Relaxed structures from a DFT study of these cases:
- atomic P on the Si-terminated MnP-type RhSi(011) surface; axes b < a < c, 1.3 P atoms/nm²
- subsurface interstitial P under the Si-terminated MnP-type RhSi(011) surface; axes b < a < c, 1.3 P atoms/nm²

They can include metastable forms, forms that only their symmetry keeps from distorting, and reference structures, such as a clean host or a free molecule. Many lattices were held, and may come from another functional. Learned potentials proposed many of the starting structures, and made any amorphous part.

A slab (1 P, 32 Rh and 32 Si atoms), relaxed in rev-vdW-DF2 with the first 20 atoms held:
65
Lattice="9.0261 0 0 -2.1576 8.7645 0 0 0 23.6" pbc="T T F"
Si 0.008 1.305 5.5
Si 6.682 4.062 5.5
Si 3.442 5.688 5.5
Si 1.09 8.444 5.5
Rh -0.078 3.615 6.226
Rh 4.418 3.594 6.226
Rh -1.174 7.976 6.226
Rh 3.356 7.998 6.226
Rh 2.271 1.739 6.491
Rh 6.801 1.761 6.491
Rh 1.209 6.143 6.491
Rh 5.705 6.121 6.491
Si 4.537 1.292 7.217
Si 2.185 4.05 7.217
Si -1.054 5.675 7.217
Si 5.619 8.432 7.217
Si 1.077 0.468 8.293
Si 7.751 3.225 8.293
Si 4.511 4.85 8.293
Si 2.159 7.607 8.293
Rh 5.505 2.731 9.053
Rh 1.015 2.768 9.052
Rh -0.085 7.112 9.064
Rh 4.451 7.152 9.056
Rh 3.346 0.877 9.276
Rh 7.891 0.921 9.277
Rh 2.304 5.305 9.282
Rh 6.785 5.26 9.286
Si 5.623 0.445 10.002
Si 3.269 3.189 9.992
Si 0.039 4.83 10.002
Si 6.702 7.577 10
Si -0.214 2.368 11.091
Si 5.58 4.015 11.097
Si 3.226 6.766 11.102
Si -0.007 8.386 11.104
Rh 2.063 1.933 11.8
Rh 6.544 1.918 11.818
Rh 0.963 6.299 11.849
Rh 5.5 6.328 11.816
Rh 4.405 0.056 12.035
Rh 8.948 0.082 12.036
Rh 7.848 4.429 12.032
Rh 3.353 4.472 12.018
Si 1.098 3.977 12.748
Si 4.302 2.355 12.769
Si -1.277 6.744 12.795
Si 4.521 8.385 12.781
Si 4.334 5.834 13.933
Si 0.904 1.48 13.955
Si 6.744 3.159 13.958
Si 1.133 7.529 13.986
Rh 7.667 0.969 14.548
Rh 2.069 5.355 14.497
Rh 3.223 1.08 14.576
Rh 6.652 5.479 14.552
Rh -0.07 3.605 14.758
Rh 4.471 3.574 14.757
Rh 3.373 7.933 14.792
Rh -1.113 7.976 14.807
Si 5.464 1.487 15.333
Si 5.633 7.477 15.346
Si 2.214 3.071 15.437
Si -0.209 5.899 15.482
P 1.22 4.692 16.74

A slab (1 P, 32 Rh and 32 Si atoms), relaxed in rev-vdW-DF2 with the first 20 atoms held:
65
Lattice="9.0261 0 0 -2.1576 8.7645 0 0 0 23.6" pbc="T T F"
Si 0.008 1.305 5.5
Si 6.682 4.062 5.5
Si 3.442 5.688 5.5
Si 1.09 8.444 5.5
Rh -0.078 3.615 6.226
Rh 4.418 3.594 6.226
Rh -1.174 7.976 6.226
Rh 3.356 7.998 6.226
Rh 2.271 1.739 6.491
Rh 6.801 1.761 6.491
Rh 1.209 6.143 6.491
Rh 5.705 6.121 6.491
Si 4.537 1.292 7.217
Si 2.185 4.05 7.217
Si -1.054 5.675 7.217
Si 5.619 8.432 7.217
Si 1.077 0.468 8.293
Si 7.751 3.225 8.293
Si 4.511 4.85 8.293
Si 2.159 7.607 8.293
Rh 5.5 2.737 9.043
Rh 1.014 2.767 9.052
Rh -0.09 7.114 9.055
Rh 4.447 7.144 9.064
Rh 3.352 0.876 9.274
Rh 7.886 0.917 9.283
Rh 2.298 5.305 9.289
Rh 6.792 5.252 9.29
Si 5.621 0.445 10.027
Si 3.289 3.198 9.982
Si 0.04 4.833 10.035
Si 6.702 7.562 9.988
Si -0.196 2.372 11.086
Si 5.632 3.971 11.116
Si 3.258 6.743 11.12
Si 0.04 8.348 11.102
Rh 2.105 1.913 11.77
Rh 5.541 6.295 11.847
Rh 6.589 1.883 11.871
Rh 0.999 6.282 11.896
Rh 8.945 0.078 12.026
Rh 3.39 4.438 12.035
Rh 4.451 0.032 12.096
Rh 7.914 4.397 12.106
Si 4.353 2.345 12.829
Si 1.156 3.968 12.813
Si -1.233 6.757 12.839
Si 4.558 8.348 12.821
Si 1.014 1.335 13.768
Si 6.802 3.084 13.976
Si 4.396 5.745 13.966
Si 1.243 7.481 14.02
Rh 2.123 5.277 14.623
Rh 6.79 5.43 14.598
Rh 3.304 1.024 14.652
Rh 7.791 0.943 14.788
Rh 0 3.424 14.857
Rh 4.57 3.511 14.87
Rh 3.487 7.885 14.856
Rh -1.037 7.969 15.022
Si -0.047 5.795 15.425
Si 5.7 7.344 15.386
Si 5.537 1.424 15.452
Si 2.329 3.066 15.483
P 0.733 1.4 16.178

A slab (1 P, 32 Rh and 32 Si atoms), relaxed in rev-vdW-DF2 with the first 20 atoms held:
65
Lattice="9.0261 0 0 -2.1576 8.7645 0 0 0 23.6" pbc="T T F"
Si 0.008 1.305 5.5
Si 6.682 4.062 5.5
Si 3.442 5.688 5.5
Si 1.09 8.444 5.5
Rh -0.078 3.615 6.226
Rh 4.418 3.594 6.226
Rh -1.174 7.976 6.226
Rh 3.356 7.998 6.226
Rh 2.271 1.739 6.491
Rh 6.801 1.761 6.491
Rh 1.209 6.143 6.491
Rh 5.705 6.121 6.491
Si 4.537 1.292 7.217
Si 2.185 4.05 7.217
Si -1.054 5.675 7.217
Si 5.619 8.432 7.217
Si 1.077 0.468 8.293
Si 7.751 3.225 8.293
Si 4.511 4.85 8.293
Si 2.159 7.607 8.293
Rh -0.096 7.118 9.012
Rh 5.501 2.742 9.052
Rh 1.018 2.756 9.062
Rh 4.443 7.155 9.055
Rh 3.35 0.893 9.286
Rh 7.9 0.912 9.303
Rh 2.309 5.287 9.262
Rh 6.784 5.265 9.274
Si 3.273 3.202 10.039
Si 0.03 4.791 9.997
Si 6.702 7.566 10.015
Si 5.628 0.462 10.057
Si 0.045 8.358 11.047
Si -0.098 2.34 11.13
Si 5.695 3.965 11.106
Si 3.317 6.72 11.104
Rh 1.023 6.27 11.696
Rh 2.175 1.867 11.947
Rh 6.661 1.861 11.911
Rh 5.558 6.263 11.888
Rh 0.003 0.024 12.092
Rh -1.06 4.373 12.108
Rh 3.401 4.43 12.107
Rh 4.472 0.031 12.193
Si -1.174 6.668 12.793
Si 4.531 2.466 12.865
Si 4.62 8.329 12.885
Si 1.203 4.032 12.957
Si 0.875 1.455 13.944
Si 1.441 7.09 13.852
Si 4.501 5.668 14.049
P 3.067 0.565 14.078
Si 6.908 3.053 14.077
Rh 7.804 0.855 14.728
Rh 6.872 5.382 14.673
Rh -0.887 7.89 14.8
Rh 2.305 5.193 14.91
Rh 3.511 7.844 14.9
Rh 0.149 3.434 14.992
Rh 4.657 3.421 14.996
Si 5.81 7.369 15.397
Si 0.046 5.789 15.481
Si 5.782 1.45 15.716
Si 2.374 3.073 15.87
Rh 3.55 1.12 16.123

A slab (1 P, 32 Rh and 32 Si atoms), relaxed in rev-vdW-DF2 with the first 20 atoms held:
65
Lattice="9.0261 0 0 -2.1576 8.7645 0 0 0 23.6" pbc="T T F"
Si 0.008 1.305 5.5
Si 6.682 4.062 5.5
Si 3.442 5.688 5.5
Si 1.09 8.444 5.5
Rh -0.078 3.615 6.226
Rh 4.418 3.594 6.226
Rh -1.174 7.976 6.226
Rh 3.356 7.998 6.226
Rh 2.271 1.739 6.491
Rh 6.801 1.761 6.491
Rh 1.209 6.143 6.491
Rh 5.705 6.121 6.491
Si 4.537 1.292 7.217
Si 2.185 4.05 7.217
Si -1.054 5.675 7.217
Si 5.619 8.432 7.217
Si 1.077 0.468 8.293
Si 7.751 3.225 8.293
Si 4.511 4.85 8.293
Si 2.159 7.607 8.293
Rh 5.501 2.738 9.041
Rh 1.016 2.769 9.047
Rh 4.449 7.15 9.044
Rh -0.086 7.12 9.063
Rh 3.347 0.88 9.286
Rh 7.895 0.919 9.273
Rh 2.312 5.294 9.295
Rh 6.785 5.27 9.283
Si 5.631 0.428 9.99
Si 3.263 3.183 10.027
Si 0.041 4.825 10.006
Si 6.702 7.585 10.028
Si -0.132 2.337 11.096
Si 5.606 4.007 11.069
Si 3.29 6.728 11.118
Si 0.031 8.359 11.122
Rh 6.598 1.899 11.769
Rh 2.103 1.892 11.893
Rh 1.011 6.251 11.85
Rh 5.551 6.293 11.866
Rh 4.467 0.02 12.043
Rh 8.973 0.06 12.102
Rh 3.425 4.407 12.093
Rh 7.877 4.403 12.068
Si 4.365 2.295 12.803
Si 1.13 3.952 12.838
Si -1.215 6.72 12.819
Si 4.564 8.363 12.849
P 6.913 3.015 13.801
Si 1.001 1.358 14.028
Si 4.441 5.779 13.98
Si 1.287 7.476 13.973
Rh 3.35 1.025 14.627
Rh 2.176 5.24 14.621
Rh 7.767 0.936 14.738
Rh 6.753 5.329 14.735
Rh 4.644 3.518 14.838
Rh -1.017 7.848 14.871
Rh 3.495 7.856 14.883
Rh 0.006 3.465 14.993
Si 2.341 3.019 15.421
Si 0.032 5.823 15.372
Si 5.751 7.398 15.446
Si 5.507 1.347 15.56
Si 6.835 3.324 16.227

A slab (1 P, 32 Rh and 32 Si atoms), relaxed in rev-vdW-DF2 with the first 20 atoms held:
65
Lattice="9.0261 0 0 -2.1576 8.7645 0 0 0 23.6" pbc="T T F"
Si 0.008 1.305 5.5
Si 6.682 4.062 5.5
Si 3.442 5.688 5.5
Si 1.09 8.444 5.5
Rh -0.078 3.615 6.226
Rh 4.418 3.594 6.226
Rh -1.174 7.976 6.226
Rh 3.356 7.998 6.226
Rh 2.271 1.739 6.491
Rh 6.801 1.761 6.491
Rh 1.209 6.143 6.491
Rh 5.705 6.121 6.491
Si 4.537 1.292 7.217
Si 2.185 4.05 7.217
Si -1.054 5.675 7.217
Si 5.619 8.432 7.217
Si 1.077 0.468 8.293
Si 7.751 3.225 8.293
Si 4.511 4.85 8.293
Si 2.159 7.607 8.293
Rh 4.424 7.155 8.944
Rh 1.02 2.765 9.086
Rh 5.501 2.755 9.087
Rh -0.061 7.09 9.096
Rh 3.348 0.901 9.304
Rh 7.926 0.886 9.31
Rh 2.299 5.298 9.328
Rh 6.773 5.275 9.292
Si 5.657 0.442 10.046
Si -0.074 4.647 10.084
Si 6.625 7.509 10.128
Si 3.291 3.206 10.188
P 1.313 6.574 11.055
Si 3.69 6.582 11.093
Si -0.034 8.496 11.066
Si -0.003 2.247 11.228
Si 5.784 3.833 11.213
Rh 6.727 1.733 11.959
Rh 2.426 8.543 12.048
Rh 2.263 1.798 12.097
Rh 5.713 6.063 12.127
Rh -2.117 8.676 12.183
Rh -0.925 4.257 12.277
Rh 3.54 4.286 12.369
Si 4.554 2.112 12.973
Si 4.643 8.179 13.029
Si -1.261 6.632 13.115
Si 1.273 3.74 13.185
Rh 0.988 6.119 13.16
Si 7.14 2.792 14.137
Si 1.256 1.062 14.207
Si 4.629 5.466 14.274
Rh 8.044 0.578 14.831
Rh 3.576 0.706 14.819
Rh 6.981 5.096 14.849
Rh 4.828 3.196 15.041
Rh 0.303 3.097 15.213
Rh 2.456 4.945 15.176
Rh -0.759 7.593 15.176
Rh 3.806 7.566 15.2
Si 1.557 7.192 15.304
Si 5.853 1.15 15.489
Si 2.598 2.65 15.696
Si 6.025 7.112 15.664
Si 0.11 5.355 15.773

A slab (1 P, 32 Rh and 32 Si atoms), relaxed in rev-vdW-DF2 with the first 20 atoms held:
65
Lattice="9.0261 0 0 -2.1576 8.7645 0 0 0 23.6" pbc="T T F"
Si 0.008 1.305 5.5
Si 6.682 4.062 5.5
Si 3.442 5.688 5.5
Si 1.09 8.444 5.5
Rh -0.078 3.615 6.226
Rh 4.418 3.594 6.226
Rh -1.174 7.976 6.226
Rh 3.356 7.998 6.226
Rh 2.271 1.739 6.491
Rh 6.801 1.761 6.491
Rh 1.209 6.143 6.491
Rh 5.705 6.121 6.491
Si 4.537 1.292 7.217
Si 2.185 4.05 7.217
Si -1.054 5.675 7.217
Si 5.619 8.432 7.217
Si 1.077 0.468 8.293
Si 7.751 3.225 8.293
Si 4.511 4.85 8.293
Si 2.159 7.607 8.293
Rh 0.97 2.76 9.037
Rh 5.507 2.775 9.02
Rh -0.024 7.093 9.028
Rh 4.434 7.153 9.106
Rh 3.27 0.935 9.243
Rh 2.269 5.288 9.246
Rh 7.91 0.832 9.339
Rh 6.789 5.266 9.308
Si 5.428 0.631 10.002
Si 0.041 4.78 10.132
Si 6.979 7.529 10.06
Si 3.242 3.201 10.173
Si 0.153 2.218 11.212
Si 5.862 3.787 11.197
Si 3.405 6.172 11.153
Si 0.34 8.145 11.209
P 4.864 8.168 11.166
Rh 6.89 1.681 11.993
Rh 2.366 1.629 12.094
Rh 1.258 6.065 12.083
Rh 5.738 6.11 12.076
Rh -2.001 8.583 12.243
Rh 2.708 8.561 12.232
Rh -0.885 4.21 12.258
Rh 3.673 4.139 12.361
Si 4.68 2.073 13.01
Si 1.359 3.722 13.04
Si -0.97 6.518 13.036
Si 4.823 8.17 13.462
Si 1.29 1.094 14.227
Si 7.174 2.786 14.203
Si 1.591 7.207 14.215
Si 4.72 5.529 14.26
Rh 3.661 0.741 14.783
Rh 7.063 5.13 14.829
Rh 2.466 5.011 14.857
Rh 4.902 3.243 15.035
Rh 8.101 0.625 15.057
Rh 0.342 3.2 15.103
Rh -0.698 7.617 15.089
Rh 3.749 7.574 15.339
Si 2.631 2.752 15.55
Si 0.279 5.524 15.564
Si 5.85 1.173 15.682
Si 6.087 7.092 15.754

A slab (1 P, 32 Rh and 32 Si atoms), relaxed in rev-vdW-DF2 with the first 20 atoms held:
65
Lattice="9.0261 0 0 -2.1576 8.7645 0 0 0 23.6" pbc="T T F"
Si 0.008 1.305 5.5
Si 6.682 4.062 5.5
Si 3.442 5.688 5.5
Si 1.09 8.444 5.5
Rh -0.078 3.615 6.226
Rh 4.418 3.594 6.226
Rh -1.174 7.976 6.226
Rh 3.356 7.998 6.226
Rh 2.271 1.739 6.491
Rh 6.801 1.761 6.491
Rh 1.209 6.143 6.491
Rh 5.705 6.121 6.491
Si 4.537 1.292 7.217
Si 2.185 4.05 7.217
Si -1.054 5.675 7.217
Si 5.619 8.432 7.217
Si 1.077 0.468 8.293
Si 7.751 3.225 8.293
Si 4.511 4.85 8.293
Si 2.159 7.607 8.293
Rh 0.99 2.748 9.027
Rh 4.49 7.095 9.048
Rh -0.096 7.156 9.027
Rh 5.497 2.771 9.085
Rh 2.235 5.36 9.249
Rh 3.44 0.878 9.338
Rh 7.879 0.918 9.271
Rh 6.799 5.268 9.286
Si 3.079 3.322 9.982
Si 5.735 0.213 10.075
Si 6.746 7.584 10.113
Si 0.044 4.848 10.157
Si 4.654 2.071 11.217
Si 0.039 2.167 11.161
P 6.116 3.945 11.177
Si 3.499 6.502 11.207
Si 0.223 8.089 11.202
Rh 2.287 1.684 11.942
Rh 6.894 1.699 12.044
Rh 5.743 6.062 12.048
Rh 1.299 6.081 12.101
Rh 3.655 4.095 12.234
Rh -1.965 8.579 12.249
Rh -0.858 4.224 12.305
Rh 2.526 8.662 12.287
Si 1.389 3.735 12.996
Si -0.976 6.547 13.029
Si 4.792 8.149 12.998
Si 4.107 2.011 13.511
Si 1.31 1.124 14.199
Si 7.047 2.841 14.22
Si 4.676 5.495 14.193
Si 1.511 7.246 14.268
Rh 8.017 0.674 14.787
Rh 2.425 5.026 14.793
Rh 7.018 5.155 14.812
Rh 0.295 3.217 15.009
Rh 3.741 7.625 15.043
Rh -0.758 7.649 15.106
Rh 4.82 3.279 15.238
Rh 3.561 0.711 15.267
Si 5.998 7.167 15.536
Si 0.215 5.527 15.55
Si 5.879 1.164 15.7
Si 2.505 2.818 15.765

A slab (1 P, 32 Rh and 32 Si atoms), relaxed in rev-vdW-DF2 with the first 20 atoms held:
65
Lattice="9.0261 0 0 -2.1576 8.7645 0 0 0 23.6" pbc="T T F"
Si 0.008 1.305 5.5
Si 6.682 4.062 5.5
Si 3.442 5.688 5.5
Si 1.09 8.444 5.5
Rh -0.078 3.615 6.226
Rh 4.418 3.594 6.226
Rh -1.174 7.976 6.226
Rh 3.356 7.998 6.226
Rh 2.271 1.739 6.491
Rh 6.801 1.761 6.491
Rh 1.209 6.143 6.491
Rh 5.705 6.121 6.491
Si 4.537 1.292 7.217
Si 2.185 4.05 7.217
Si -1.054 5.675 7.217
Si 5.619 8.432 7.217
Si 1.077 0.468 8.293
Si 7.751 3.225 8.293
Si 4.511 4.85 8.293
Si 2.159 7.607 8.293
Rh 5.504 2.734 9.047
Rh 1.01 2.772 9.039
Rh -0.095 7.115 9.046
Rh 4.449 7.145 9.067
Rh 3.349 0.876 9.263
Rh 7.886 0.917 9.281
Rh 2.297 5.309 9.282
Rh 6.792 5.251 9.292
Si 5.616 0.443 10.023
Si 3.288 3.2 9.97
Si 0.044 4.835 10.028
Si 6.704 7.564 9.994
Si -0.212 2.37 11.079
Si 5.619 3.977 11.12
Si 3.251 6.747 11.122
Si 0.032 8.347 11.1
Rh 2.084 1.923 11.723
Rh 5.53 6.298 11.844
Rh 6.572 1.886 11.851
Rh 0.996 6.281 11.883
Rh 8.948 0.067 12.04
Rh 3.377 4.44 12.025
Rh 4.431 0.04 12.085
Rh 7.9 4.4 12.08
Si 4.32 2.339 12.833
Si 1.151 3.973 12.814
Si -1.231 6.742 12.834
Si 4.546 8.358 12.821
Si 1.04 1.378 13.749
Si 6.807 3.074 13.981
Si 4.397 5.726 13.962
Si 1.253 7.467 14.024
Rh 6.787 5.409 14.595
Rh 3.293 1.016 14.689
Rh 2.144 5.233 14.661
Rh 7.798 0.932 14.751
Rh 0.018 3.421 14.825
Rh 4.532 3.494 14.868
Rh 3.49 7.873 14.859
Rh -1.02 7.948 14.983
Si 5.72 7.353 15.346
Si 5.544 1.413 15.44
Si -0.046 5.782 15.419
P 2.361 3.098 15.702
Si 0.826 1.374 16.2
